Relaxed structures: amorphous C48H47B5 at 1.763 g/cm³

A learned potential made each cell by melting and quenching, and DFT then relaxed it at 0 K.

A cell of the glass, at a fixed density (B7C71H69), relaxed in r2SCAN+rVV10:
147
Lattice="9.7959 0 0 0 9.7959 0 0 0 9.7959" pbc="T T T"
C 8.517 0.182 0.14
H 5.293 0.376 0.059
B 7.194 1.05 0.145
C 4.355 5.189 0.148
H 7.399 8.159 0.073
H 5.694 7.601 0.194
C 5.85 3.232 0.271
C 1.926 5.217 0.447
H 2.003 2.834 0.503
C 9.242 5.008 0.499
C 1.544 8.775 0.638
C 1.22 0.47 0.737
B 9.385 7.547 0.713
C 3.069 8.638 0.702
C 8.219 8.565 0.662
C 5.987 0.466 0.895
H 9.51 1.953 0.949
C 3.213 4.797 0.916
H 3.361 7.599 0.881
C 9.566 0.864 1.037
H 7.169 5.113 0.982
C 0.791 4.778 1.103
H 6.093 9.262 1.303
H 1.83 0.897 1.546
C 5.347 2.792 1.483
C 8.121 5.051 1.499
C 0.797 7.883 1.639
H 3.431 9.197 1.576
H 5.621 6.594 1.72
H 7.848 8.68 1.688
C 5.374 1.366 1.915
H 7.778 3.006 1.913
H 4.302 1.125 2.035
H 8.205 6.008 2.023
H 1.428 7.062 1.975
H 9.321 0.65 2.088
C 3.327 4.079 2.086
C 0.888 4.044 2.301
C 4.69 3.66 2.478
C 8.122 3.895 2.475
H 0.538 8.498 2.491
C 5.676 6.932 2.753
H 5.188 7.906 2.823
C 2.173 3.767 2.861
C 9.509 3.606 2.972
H 6.727 7.058 3
H 7.108 1.128 3.203
H 3.082 8.062 3.224
C 6.012 1.038 3.291
H 3.077 0.797 3.427
C 5.549 4.519 3.4
H 3.938 5.906 3.431
H 5.831 9.769 3.443
H 1.434 0.208 3.621
B 7.037 4.052 3.621
H 8.568 5.839 3.558
H 8.045 8.227 3.554
C 5.01 5.911 3.651
C 4.8 3.273 3.907
H 1.096 6.151 4.035
H 9.733 8.26 4.019
C 2.438 0.171 4.052
C 9.668 2.992 4.179
C 2.269 3.286 4.202
C 2.961 8.557 4.186
C 8.756 7.886 4.307
B 5.445 1.941 4.436
C 8.81 6.362 4.468
H 5.093 6.217 4.698
H 3.928 8.542 4.701
C 1.11 2.904 4.818
H 2.271 7.951 4.765
H 6.47 8.854 4.836
B 3.631 3.324 4.868
C 0.418 6.021 4.88
H 2.388 0.653 5.024
H 8.321 1.618 5.028
H 2.905 5.981 5.031
C 8.592 2.676 5.14
C 7.37 3.546 5.053
H 6.799 6.263 5.134
H 0.523 5.007 5.237
H 6.552 2.928 5.45
H 7.13 0.469 5.611
C 7.795 6.07 5.576
H 9.694 0.321 5.65
H 0.738 6.685 5.674
C 8.39 8.42 5.692
C 7.07 9.178 5.692
C 4.914 1.72 5.915
C 3.025 5.772 6.087
B 7.511 4.669 6.176
H 0.677 8.654 6.188
C 9.544 9.221 6.249
C 0.92 2.567 6.257
C 4.255 3.064 6.271
H 4.031 5.4 6.262
H 5.09 3.767 6.385
H 2.326 4.989 6.37
H 1.095 1.513 6.45
C 9.259 2.885 6.488
C 8.055 7.18 6.545
H 9.242 3.977 6.681
H 1.92 7.532 6.734
C 4.574 0.694 6.794
H 3.656 7.679 6.784
H 1.577 3.147 6.898
C 6.355 8.741 6.903
H 2.729 1.687 6.994
C 2.836 6.988 6.965
H 2.652 9.742 6.996
H 8.086 1.27 7.23
H 3.726 3.113 7.217
H 8.865 6.907 7.19
C 6.846 7.463 7.321
C 5.206 9.327 7.346
H 9.395 9.504 7.291
C 3.214 0.817 7.372
C 8.508 2.209 7.594
C 7.106 4.333 7.674
H 0.17 5.361 7.751
H 0.541 7.079 7.837
C 7.401 3.015 8.212
C 6.165 6.632 8.18
C 2.86 6.46 8.343
H 1.041 0.699 8.431
H 9.188 1.933 8.392
C 0.464 6.173 8.436
C 6.313 5.191 8.453
C 4.627 8.69 8.518
H 2.336 3.073 8.614
H 8.943 0.084 8.936
C 3.119 0.752 8.865
C 1.801 5.921 8.983
C 5.21 7.424 9.025
B 4.104 6.407 9.139
H 8.256 6.403 9.069
C 1.685 1.094 9.229
H 0.668 3.034 9.162
H 3.76 1.532 9.321
C 6.846 2.46 9.346
C 1.646 2.591 9.307
C 3.631 9.219 9.255
H 1.274 8.472 9.402
C 9.235 6.311 9.528
H 9.039 4.184 9.592
C 5.526 4.561 9.572

A cell of the glass, at a fixed density (B8C71H70), relaxed in r2SCAN+rVV10:
149
Lattice="9.8344 0 0 0 9.8344 0 0 0 9.8344" pbc="T T T"
H 3.704 2.049 0.022
C 3.767 7.515 0.016
C 6.807 6.448 0.245
H 7.587 8.67 0.172
H 0.66 2.252 0.311
H 9.167 4.857 0.335
C 4.554 8.74 0.371
C 6.415 1.052 0.465
H 7.177 1.828 0.5
C 6.559 5.042 0.68
H 3.895 6.692 0.7
C 1.342 7.419 0.786
H 5.504 4.868 0.85
H 6.65 7.125 1.08
H 1.262 0.526 1.166
C 1.26 6.195 1.413
B 0.36 8.344 1.531
C 5.21 8.995 1.548
C 6.197 0.207 1.592
H 9.327 2.606 1.561
B 8.975 4.871 1.584
H 3.874 2.754 1.727
C 9.779 3.59 1.697
B 2.136 4.945 1.691
H 8.258 7.444 1.702
C 7.407 4.831 1.913
C 0.68 9.817 1.894
H 1.859 2.691 2.039
C 1.315 3.631 2.033
H 9.603 0.545 2.141
C 3.593 4.882 2.144
H 7.402 2.373 2.25
H 5.287 3.566 2.302
C 0.009 6.076 2.252
C 9.182 7.441 2.272
C 4.189 3.535 2.408
H 7.105 3.917 2.412
H 2.938 7.601 2.432
H 3.036 1.135 2.48
H 7.194 5.615 2.648
C 4.273 5.926 2.665
C 6.95 0.377 2.753
C 4.917 8.352 2.868
C 7.562 1.61 2.991
H 5.266 5.707 3.045
C 3.829 7.302 2.97
H 6.807 7.3 2.975
C 1.505 9.723 3.148
C 2.627 0.578 3.317
H 8.894 7.728 3.277
H 4.527 9.191 3.44
H 5.099 1.268 3.567
H 9.503 3.408 3.619
B 1.056 4.206 3.588
C 6.204 7.973 3.574
C 0.468 5.634 3.656
B 4.145 3.157 3.918
C 6.943 9.243 3.871
H 1.288 6.268 4.021
H 3.536 7.305 4.037
H 1.023 7.863 4.046
C 8.197 1.943 4.136
H 8.019 4.099 4.109
H 7.962 9.052 4.214
C 0.973 8.924 4.267
C 4.493 1.697 4.369
C 8.689 3.291 4.373
H 9.507 5.724 4.408
H 9.753 9.155 4.397
H 5.981 7.443 4.499
C 3.337 0.742 4.637
H 0.724 1.595 4.55
C 1.698 3.441 4.741
H 6.379 3.653 4.73
H 3.829 5.215 4.731
H 6.233 5.395 4.707
H 6.46 9.746 4.708
H 8.458 1.176 4.846
C 4.343 4.285 4.964
H 3.671 9.59 4.99
C 1.492 2.162 5.062
C 5.834 4.488 5.171
H 1.508 9.079 5.2
H 5.12 1.795 5.254
H 9.138 3.459 5.337
H 2.34 3.984 5.409
H 2.21 5.893 5.739
H 4.667 6.733 5.695
C 2.467 1.361 5.829
H 5.033 0.188 5.879
H 3.963 3.942 5.922
H 6.833 1.963 5.957
H 9.335 8.959 6.1
H 8.61 7.445 6.302
H 3.161 2.021 6.366
H 0.4 7.229 6.361
B 6.492 7.608 6.563
C 9.151 0.017 6.675
C 6.043 4.464 6.665
C 5.107 6.884 6.684
C 2.149 6.169 6.798
C 7.81 6.921 6.839
C 5.297 0.05 6.908
C 1.893 0.426 6.87
C 7.75 0.355 6.863
H 2.743 7.069 6.904
C 6.666 9.17 6.902
C 7.198 1.773 6.987
H 5.592 3.526 6.963
C 7.467 4.351 7.05
C 8.265 5.511 7.07
C 0.725 6.526 7.129
C 0.416 0.668 7.177
C 9.642 5.362 7.235
H 4.409 7.541 7.19
C 8.009 3.046 7.291
C 5.228 5.551 7.42
H 4.862 2.228 7.486
C 0.327 4.135 7.632
B 5.738 1.458 7.7
C 9.345 2.996 7.69
C 2.653 5.059 7.659
C 2.713 9.508 7.723
C 4.201 9.536 7.822
B 7.629 8.162 7.9
C 3.995 4.884 8.008
C 1.718 4.086 8.053
H 0.694 7.072 8.075
C 0.06 1.701 8.231
H 5.842 5.727 8.289
H 9.052 1.275 8.788
C 2.104 3.009 8.842
C 1.973 8.831 8.78
H 0.912 9.054 8.759
C 4.317 3.844 8.875
H 4.147 7.17 8.892
H 5.349 3.663 9.111
C 4.782 9.605 9.127
C 5.723 0.839 9.151
C 1.151 1.965 9.224
C 8.321 8.59 9.206
H 8.759 9.579 9.15
C 3.394 2.919 9.292
H 6.172 6.859 9.296
H 1.709 1.06 9.439
H 9.091 7.881 9.504
H 6.905 4.345 9.741
C 2.343 7.914 9.706
H 7.842 6.5 9.764

A cell of the glass, at a fixed density (B7C72H71), relaxed in r2SCAN+rVV10:
150
Lattice="9.8415 0 0 0 9.8415 0 0 0 9.8415" pbc="T T T"
H 8.665 5.185 0.113
C 9.37 8.724 0.097
C 5.706 1.92 0.297
C 8.869 0.302 0.384
H 4.388 5.58 0.372
B 4.161 8.527 0.389
H 1.545 9.353 0.442
C 6.731 6.073 0.495
C 4.474 1.376 0.583
C 7.723 4.925 0.599
C 7.364 0.271 0.672
C 6.326 3.078 0.801
C 3.888 6.458 0.765
H 6.978 9.1 0.805
H 9.297 2.949 0.937
H 9.193 8.122 1.001
H 9.42 0.679 1.254
C 3.536 2.096 1.338
H 3.768 3.158 1.293
C 6.278 6.932 1.421
C 4.898 7.503 1.369
C 1.542 6.758 1.452
H 7.164 0.767 1.617
C 2.831 6.031 1.669
C 0.59 4.474 1.825
C 0.394 5.878 1.808
C 9.335 3.476 1.913
C 7.999 4.268 1.986
H 1.529 7.639 2.103
C 6.828 3.279 2.219
H 2.123 9.372 2.192
B 2.487 1.701 2.32
H 7.296 2.301 2.4
C 1.767 4.091 2.445
C 2.917 4.908 2.404
H 6.779 7.068 2.361
H 4.999 0.107 2.615
H 3.886 4.499 2.681
C 9.197 6.257 2.659
C 4.503 7.861 2.805
H 8.334 9.38 2.797
B 0.149 2.291 2.858
C 8.17 5.365 2.928
H 3.426 8.002 2.887
C 2.237 0.304 2.961
C 1.654 2.793 3.071
H 6.299 8.941 3.231
H 0.108 8.17 3.279
C 5.226 9.098 3.26
C 6.01 3.502 3.437
H 4.727 6.986 3.427
H 3.13 0.045 3.526
C 9.723 0.899 3.483
H 7.563 0.856 3.599
C 8.397 0.17 3.694
C 9.501 7.276 3.709
C 1.037 0.24 3.835
C 7.227 5.58 3.904
H 4.541 1.923 4.094
H 1.949 2.768 4.129
C 6.19 4.646 4.126
C 5.53 2.348 4.244
H 8.176 2.689 4.222
H 1.727 6.677 4.169
H 4.97 9.376 4.283
H 0.539 5.468 4.515
C 8.295 7.663 4.495
C 0.723 6.529 4.577
C 7.287 6.748 4.683
H 3.241 4.024 4.849
C 8.025 9.048 4.821
H 1.626 8.33 4.857
H 5.657 4.758 5.047
C 6.397 1.849 5.149
H 5.267 7.393 5.108
C 1.232 9.307 5.075
C 7.805 2.402 5.208
H 9.838 4.027 5.257
H 2.555 1.145 5.401
H 8.481 1.618 5.563
H 3.697 5.551 5.602
H 0.703 6.828 5.626
C 6.172 7.04 5.611
H 0.31 9.211 5.65
H 3.251 9.435 5.713
C 3.571 4.478 5.785
C 2.334 0.176 5.862
C 7.143 9.275 5.853
H 4.532 4.054 6.039
C 9.074 4.318 5.967
B 6.253 0.643 6.127
C 7.985 3.576 6.091
H 4.205 2.114 6.205
H 5.877 6.143 6.159
H 1.423 2.551 6.323
H 9.239 5.215 6.557
C 6.73 8.026 6.566
H 1.743 4.906 6.658
H 9.827 1.103 6.839
H 6.031 3.425 6.922
C 2.601 4.26 6.911
H 4.519 9.554 6.921
H 7.597 7.534 6.998
C 4.267 1.811 7.246
C 1.962 2.91 7.207
C 7.005 3.838 7.162
C 5.136 0.556 7.272
H 6.909 4.907 7.255
H 6.013 8.21 7.339
B 2.13 0.407 7.423
H 0.877 8.487 7.442
H 7.589 1.336 7.494
H 4.817 2.605 7.75
H 0.094 3.711 7.748
C 2.847 1.785 7.801
B 0.277 0.75 7.945
H 1.107 6.441 7.892
H 8.454 8.966 8.038
H 3.635 5.638 8.232
C 1.179 9.256 8.162
C 0.932 3.307 8.315
C 3.137 4.679 8.289
H 6.964 6.242 8.269
H 8.912 7.31 8.334
C 7.681 1.722 8.519
C 7.553 3.264 8.471
H 8.573 3.64 8.482
H 3.454 7.368 8.588
H 6.008 8.962 8.649
C 5.57 0.109 8.681
H 3.831 3.923 8.656
H 5.581 5.244 8.691
H 5.505 7.002 8.835
C 8.521 8.202 8.812
H 2.885 1.985 8.869
B 1.685 4.68 8.851
C 0.482 2.035 9.021
C 1.047 6.133 8.952
C 6.142 6.133 8.971
H 3.421 0.181 9.058
C 9.047 1.28 9.066
H 9.828 6.089 9.178
H 7.528 7.978 9.168
C 6.594 1.012 9.378
C 1.017 8.693 9.582
C 4.333 0.106 9.662
C 3.18 7.431 9.653
H 1.152 1.717 9.83
C 7.082 3.768 9.768
C 1.656 7.281 9.803

A cell of the glass, at a fixed density (B8C72H70), relaxed in r2SCAN+rVV10:
150
Lattice="9.8732 0 0 0 9.8732 0 0 0 9.8732" pbc="T T T"
H 6.953 6.891 0.006
C 2.674 7.696 0
C 0.925 9.353 0.021
C 5.029 5.874 0.122
H 7.702 8.609 0.101
H 4.428 1.031 0.195
H 8.355 2.229 0.236
H 6.254 0.962 0.287
C 5.09 8.495 0.323
H 3.099 3.029 0.557
C 0.154 3.72 0.598
B 9.753 8.303 0.596
H 4.949 3.828 0.741
H 0.812 2.886 0.826
C 0.36 6.9 0.833
B 3.605 8.615 0.831
C 5.06 7.126 0.856
H 5.814 9.102 0.869
C 4.943 4.871 1.006
H 2.271 5.848 0.993
C 1.855 6.854 1.009
C 8.313 8.722 0.998
B 6.82 1.061 1.33
C 1.447 9.852 1.342
C 8.076 0.217 1.505
C 9.245 5.866 1.487
H 5.371 2.531 1.815
C 9.6 4.482 1.801
C 2.783 9.62 1.759
H 6.996 3.163 1.895
C 9.065 0.979 2.009
H 2.087 7.238 2.003
C 0.613 0.863 2.066
C 8.024 6.331 2.098
C 7.786 7.808 2.112
C 6.372 2.3 2.182
C 4.762 6.891 2.156
H 2.755 4.615 2.324
H 6.757 8.043 2.347
H 8.741 1.918 2.446
C 4.764 5.424 2.39
C 3.258 0.641 2.742
C 1.168 1.822 2.928
C 9.286 3.927 3.026
C 7.367 5.487 2.998
H 8.373 8.112 3.001
C 3.51 4.859 3.076
H 1.034 6.27 3.111
C 2.503 1.707 3.213
B 4.415 7.811 3.286
C 4.507 0.507 3.424
C 5.933 5.275 3.384
H 3.811 3.91 3.519
C 5.064 9.17 3.649
C 6.215 2.242 3.667
B 0.266 2.833 3.683
H 5.86 4.25 3.742
H 2.967 2.364 3.936
C 8.359 4.764 3.891
C 1.379 5.842 4.043
H 2.493 7.856 4.013
C 5.131 1.626 4.14
H 0.949 4.86 4.136
C 2.889 5.749 4.168
H 6.894 8.289 4.241
H 6.892 0.129 4.331
H 8.136 2.011 4.349
H 5.636 5.868 4.269
C 3.359 7.218 4.252
H 8.953 5.55 4.389
C 6.276 9.122 4.529
H 1.559 0.058 4.56
H 9.025 0.043 4.689
C 7.262 2.579 4.684
H 0.992 6.458 4.854
H 7.243 6.911 4.946
C 7.683 3.99 5.02
H 0.905 8.376 4.99
H 4.977 1.682 5.208
C 0.452 2.747 5.259
H 1.504 2.445 5.399
H 6.816 4.537 5.392
C 1.08 9.386 5.373
C 9.571 0.142 5.641
H 6.94 2.098 5.604
C 2.979 5.197 5.588
H 0.344 3.732 5.698
C 3.745 7.402 5.716
H 2.239 4.428 5.786
H 4.804 7.169 5.782
H 8.353 3.939 5.878
H 8.633 7.417 5.861
C 7.588 7.097 5.959
C 5.994 8.997 5.996
B 9.564 1.648 6.08
B 3.494 8.826 6.152
H 4.703 0.838 6.447
H 9.013 9.402 6.358
H 5.051 5.454 6.477
H 7.583 6.137 6.456
C 3.027 6.357 6.534
C 2.039 9.281 6.563
C 4.77 9.632 6.558
C 4.012 5.196 6.684
H 0.924 6.46 6.706
C 6.695 8.066 6.683
H 2.849 1.422 6.808
H 7.218 0.688 6.932
H 3.703 3.127 7.167
H 6.472 3.185 7.237
H 0.119 4.66 7.254
C 1.782 6.78 7.309
C 2.314 0.654 7.372
C 8.895 1.884 7.525
C 1.523 8.27 7.632
H 1.279 3.462 7.658
C 3.813 4.09 7.668
H 9.004 6.714 7.69
H 0.427 8.37 7.671
H 1.42 1.131 7.776
C 7.48 1.324 7.777
H 5.427 1.938 7.931
H 9.541 1.131 8.049
C 6.417 2.386 7.982
C 4.443 9.325 7.989
C 0.406 3.983 8.073
H 8.124 5.291 8.146
C 6.46 7.876 8.106
H 1.697 6.224 8.234
C 9.211 3.029 8.349
H 2.921 4.265 8.262
H 4.632 3.991 8.37
C 3.136 0.088 8.54
C 8.464 6.273 8.527
H 7.485 0.646 8.635
C 5.305 8.574 8.72
H 5.111 5.807 8.924
C 7.247 7.053 8.856
H 6.474 2.858 8.964
C 2.036 8.777 9.016
H 1.907 2.459 9.156
H 3.226 7.033 9.212
H 0.387 0.321 9.427
C 0.644 4.683 9.388
C 3.51 1.169 9.512
H 1.702 4.897 9.524
B 9.573 5.969 9.626
C 2.814 2.279 9.703
C 8.756 3.164 9.733
H 7.964 3.922 9.843

A cell of the glass, at a fixed density (B7C72H71), relaxed in r2SCAN+rVV10:
150
Lattice="9.8415 0 0 0 9.8415 0 0 0 9.8415" pbc="T T T"
C 9.733 2.582 0.05
B 2.26 3.441 0.085
C 3.811 3.395 0.102
H 2.663 0.635 0.175
C 8.825 1.429 0.411
C 6.502 4.121 0.379
H 3.144 5.904 0.432
C 9.393 7.303 0.412
H 7.816 1.836 0.51
H 7.515 4.484 0.489
B 4.221 6.381 0.518
H 3.767 8.666 0.49
B 9.031 8.83 0.519
C 1.217 2.599 0.733
H 7.079 7.9 0.846
C 4.646 2.795 1.063
H 0.706 4.927 1.086
C 5.959 3.206 1.247
B 5.803 9.623 1.214
H 1.421 1.728 1.344
H 3.358 1.191 1.389
H 2.423 7.522 1.404
H 8.85 4.76 1.502
C 6.557 8.335 1.696
H 1.722 9.091 1.68
C 9.179 0.963 1.775
C 9.782 5.24 1.789
C 9.574 6.73 1.834
H 2.297 5.837 1.943
C 4.867 6.412 1.935
C 9.322 9.479 1.901
C 4.11 1.735 1.952
H 6.56 2.789 2.042
C 1.958 8.138 2.16
H 8.592 6.849 2.318
C 5.135 0.656 2.381
C 5.799 7.287 2.439
H 7.334 8.677 2.364
H 9.781 2.897 2.576
H 2.686 3.167 2.597
C 9.157 2.029 2.745
H 4.488 9.652 2.704
H 0.219 4.826 2.757
C 0.68 7.535 2.778
C 2.75 5.567 2.873
H 2.709 8.333 2.929
C 4.143 5.633 2.97
H 1.858 0.876 3.095
C 3.327 2.418 3.06
C 9.668 8.771 3.179
H 7.686 0.04 3.461
C 8.13 2.112 3.591
H 6.731 5.276 3.575
H 8.733 8.335 3.585
C 5.829 1.094 3.728
H 3.98 2.976 3.731
C 2.488 1.431 3.795
H 5.625 2.158 3.824
H 8.27 4.218 3.752
C 6.188 7.24 3.912
C 7.324 0.901 3.997
C 1.946 5.527 3.982
H 7.236 7.547 3.981
C 0.946 6.701 4.054
C 4.719 5.389 4.202
H 3.087 0.692 4.326
C 7.82 3.378 4.276
H 6.742 3.52 4.318
C 6.137 5.782 4.342
H 9.795 6.441 4.445
H 4.484 8.55 4.418
B 0.331 9.588 4.427
H 5.255 0.65 4.524
H 1.843 1.937 4.508
H 2.784 7.433 4.855
C 5.37 8.111 4.88
C 1.716 7.532 5.086
C 2.515 5.03 5.198
C 9.419 0.798 5.264
H 8.154 3.413 5.314
H 9.748 4.604 5.29
C 3.935 5.044 5.314
H 5.981 8.911 5.295
C 1.417 8.964 5.254
C 7.941 0.858 5.438
H 3.799 2.437 5.745
C 6.692 5.609 5.698
H 5.047 7.503 5.724
H 0.482 2.564 5.782
H 7.739 5.855 5.816
H 9.035 7.977 5.752
H 7.683 1.803 5.912
H 5.506 2.453 6.036
H 1.615 7.047 6.059
H 4.61 0.918 6.224
C 0.316 1.587 6.265
C 0.261 4.839 6.29
C 1.75 4.765 6.349
H 2.434 1.703 6.401
C 4.577 1.996 6.362
C 2.016 9.525 6.368
H 9.764 5.854 6.522
C 4.533 4.951 6.6
H 3.42 7.917 6.745
C 8.865 8.424 6.738
B 8.131 9.774 6.741
C 1.636 1.05 6.794
C 5.929 5.301 6.763
H 9.626 4.172 7.01
H 9.522 1.855 7.12
C 2.993 8.83 7.131
H 0.012 8.512 7.197
H 6.59 2.062 7.307
H 4.402 2.215 7.41
H 5.814 9.517 7.443
C 8.018 7.552 7.543
C 2.367 4.453 7.552
H 8.319 6.519 7.557
C 3.772 4.556 7.697
C 7.694 0.428 8.181
C 1.769 1.287 8.245
C 7.202 1.868 8.174
H 8.014 2.6 8.174
H 7.49 5.234 8.207
C 6.417 5.431 8.167
H 4.131 6.839 8.229
C 6.928 7.908 8.21
H 0.548 6.986 8.329
C 6.458 9.336 8.326
C 3.298 9.23 8.414
C 1.555 4.066 8.684
H 9.756 0.175 8.825
H 0.664 4.677 8.807
B 1.13 2.514 8.906
C 4.442 4.171 8.945
C 6.179 6.827 8.853
C 2.569 0.463 8.96
H 6.573 2.087 9.027
C 5.786 4.496 9.103
C 4.708 7.156 9.098
H 5.048 0.807 9.242
C 8.77 0.199 9.326
C 0.81 7.209 9.363
H 1.375 8.141 9.353
C 4.298 8.633 9.367
C 5.483 9.678 9.495
H 1.487 6.421 9.685
H 9.211 3.532 9.794
H 6.617 6.621 9.835
H 8.625 6.682 9.783

A cell of the glass, at a fixed density (B8C72H70), relaxed in r2SCAN+rVV10:
150
Lattice="9.8732 0 0 0 9.8732 0 0 0 9.8732" pbc="T T T"
C 4.637 1.49 0.098
C 2.68 9.234 0.223
H 4.245 4.173 0.318
H 7.256 4.158 0.31
C 9.396 7.967 0.307
H 4.514 8.119 0.632
B 2.671 4.18 0.749
H 0.538 5.36 0.695
H 9.866 8.855 0.733
C 3.431 1.667 0.804
C 6.281 4.33 0.759
H 2.248 8.385 0.77
H 8.279 6.252 0.88
H 2.247 6.366 1.01
C 2.577 0.568 1.06
H 6.538 7.78 1.236
C 2.903 5.56 1.342
C 8.616 7.186 1.337
H 9.175 4.518 1.429
H 0.77 2.691 1.519
C 2.939 2.854 1.544
H 8.252 3.06 1.654
C 7.408 7.924 1.878
C 1.666 0.889 2.037
H 7.581 9.001 1.974
C 6.267 4.738 2.069
C 3.915 5.993 2.145
C 1.615 2.37 2.152
C 8.629 3.939 2.173
H 9.286 6.906 2.157
H 3.288 8.09 2.239
H 3.649 3.061 2.349
H 9.68 9.834 2.484
C 3.974 7.334 2.593
C 7.533 4.74 2.788
C 5.009 5.174 2.817
H 1.209 8.851 2.786
H 9.33 3.617 2.935
H 7.137 7.546 2.854
C 0.832 9.865 2.878
H 0.674 5.226 2.998
H 5.534 0.626 3.115
H 8.342 1.664 3.136
H 1.421 2.783 3.139
H 1.79 7.095 3.103
H 3.852 0.179 3.193
H 6.727 2.386 3.21
H 4.595 4.271 3.283
C 4.843 7.529 3.653
C 4.773 0.221 3.791
C 7.468 1.809 3.773
H 3.124 2.089 3.922
B 5.496 6.175 3.902
H 7.048 0.829 3.957
C 7.801 5.358 4.043
C 1.257 6.963 4.042
H 0.38 7.603 3.985
H 8.563 9.488 4.049
C 0.759 5.473 4.065
C 0.786 0.518 4.343
H 2.822 4.747 4.293
C 5.118 8.717 4.324
H 1.559 1.282 4.375
H 9.742 1.079 4.492
H 7.479 8.231 4.54
C 1.8 4.544 4.611
H 4.295 3.112 4.689
C 6.719 5.965 4.745
B 9.199 5.475 4.759
C 3.656 2.241 4.858
C 8.289 8.86 4.886
H 8.203 3.461 4.957
C 4.503 1.027 5.104
C 7.784 2.464 5.103
H 3.086 6.831 5.123
H 9.153 8.237 5.121
C 2.134 7.351 5.226
C 1.573 3.483 5.389
H 5.924 3.343 5.466
B 3.91 9.462 5.474
H 8.557 1.902 5.614
C 2.435 8.849 5.629
C 1.132 9.642 5.608
H 0.545 3.272 5.687
C 5.454 8.714 5.749
C 2.614 2.548 5.925
C 6.547 2.595 5.981
C 6.79 6.595 6.001
C 5.692 1.295 6.07
H 4.686 6.74 6.109
H 1.638 6.895 6.087
C 7.891 9.596 6.108
H 2.116 1.608 6.152
H 4.476 4.336 6.21
C 9.109 5.877 6.263
C 6.388 9.788 6.335
C 5.538 7.345 6.441
C 7.943 6.531 6.747
H 2.592 8.727 6.702
C 0.441 0.026 6.801
H 0.964 4.811 6.907
C 8.851 0.179 6.987
H 5.15 1.43 7.011
H 3.203 5.099 7.038
C 3.961 4.329 7.182
C 0.18 5.496 7.206
C 3.178 3.007 7.294
H 9.335 2.673 7.376
B 6.885 3.284 7.446
H 3.077 6.65 7.397
H 1.17 7.875 7.401
H 6.284 9.677 7.402
H 7.906 3.901 7.464
H 6.176 4.362 7.548
H 3.832 2.183 7.606
H 3.996 9.038 7.697
H 7.954 6.9 7.765
C 5.45 7.498 7.955
C 1.225 0.341 8.085
H 6.288 8.139 8.215
C 8.571 0.879 8.329
C 9.434 2.157 8.328
B 5.128 4.74 8.254
C 2.999 7.205 8.322
B 2.006 2.948 8.351
C 1.616 7.865 8.399
C 4.163 8.199 8.379
C 1.017 1.747 8.598
C 6.541 2.304 8.644
C 0.09 5.823 8.583
H 2.468 4.917 8.691
C 5.622 6.21 8.721
C 7.17 1.082 8.836
C 1.815 9.26 8.82
H 6.685 6.053 8.95
H 9.037 0.237 9.084
H 9.101 2.863 9.092
H 3.17 6.5 9.131
B 0.384 7.211 9.153
C 1.874 4.197 9.261
H 8.674 8.361 9.443
C 6.461 0.043 9.477
C 5.43 2.539 9.465
C 0.676 5.035 9.537
H 6.943 8.959 9.574
H 1.04 1.642 9.684
C 5.186 3.971 9.685
H 5.179 6.371 9.712
C 5.111 0.159 9.77
C 4.174 8.863 9.771
